Relaxed surfaces of NiGa2 (Pmm2)

Miller indices refer to the conventional cell with roughly a = 5.8 Å, b = 23.4 Å, c = 7.8 Å. A slab's termination, or an adsorbate's site, needn't be the most stable one. Unless it was free, the lattice is the bulk crystal's, which may come from another functional.

A (010) slab (48 Ga and 24 Ni atoms), relaxed in r2SCAN with the first 37 atoms held:
72
Lattice="5.7359 0 0 0 7.8094 0 0 0 35.5588" pbc="T T F"
Ni 2.868 3.892 12.734
Ga 1.435 1.944 12.822
Ga 4.301 1.944 12.822
Ga 1.435 5.853 12.813
Ga 4.301 5.853 12.813
Ni 0 0.001 12.918
Ni 0 5.958 14.741
Ni 0 1.829 14.774
Ga 1.425 3.894 14.767
Ga 4.311 3.894 14.767
Ga 1.659 7.8 14.784
Ga 4.077 7.8 14.784
Ni 0 0.001 16.651
Ga 1.424 1.975 16.715
Ga 4.312 1.975 16.715
Ga 1.448 5.833 16.68
Ga 4.288 5.833 16.68
Ni 2.868 3.893 16.822
Ga 1.51 0.098 18.698
Ga 4.226 0.098 18.698
Ni 2.868 2.08 18.698
Ga 1.233 3.9 18.698
Ga 4.503 3.9 18.698
Ni 2.868 5.765 18.698
Ni 0 6.077 18.698
Ni 2.868 3.893 20.573
Ni 0 0.001 20.745
Ga 1.424 1.975 20.681
Ga 4.312 1.975 20.681
Ga 1.448 5.833 20.715
Ga 4.288 5.833 20.715
Ni 0 1.829 22.622
Ga 1.425 3.894 22.629
Ga 4.311 3.894 22.629
Ga 1.659 7.8 22.612
Ga 4.077 7.8 22.612
Ni 0 5.958 22.654
Ga 1.633 0.145 6.898
Ga 4.103 0.145 6.898
Ga 1.593 3.543 6.881
Ga 4.143 3.543 6.881
Ni 0 1.858 7.055
Ni 0 7.737 8.72
Ga 1.462 5.883 8.796
Ga 4.274 5.883 8.796
Ga 1.407 1.943 9.026
Ga 4.329 1.943 9.026
Ni 2.868 3.949 9.009
Ga 1.215 3.938 10.844
Ga 4.521 3.938 10.844
Ga 1.438 7.771 10.846
Ga 4.298 7.771 10.846
Ni 2.868 2.055 10.919
Ni 2.868 5.762 10.883
Ni 0 7.803 24.502
Ga 1.427 1.943 24.573
Ga 4.309 1.943 24.573
Ni 2.868 3.896 24.65
Ga 1.426 5.847 24.59
Ga 4.31 5.847 24.59
Ni 2.868 2.063 26.461
Ni 2.868 5.729 26.473
Ga 1.217 3.895 26.563
Ga 4.519 3.895 26.563
Ga 1.489 7.802 26.561
Ga 4.247 7.802 26.561
Ni 2.868 3.894 28.321
Ga 1.451 1.896 28.541
Ga 4.285 1.896 28.541
Ga 1.447 5.895 28.539
Ga 4.289 5.895 28.539
Ni 0 7.802 28.511
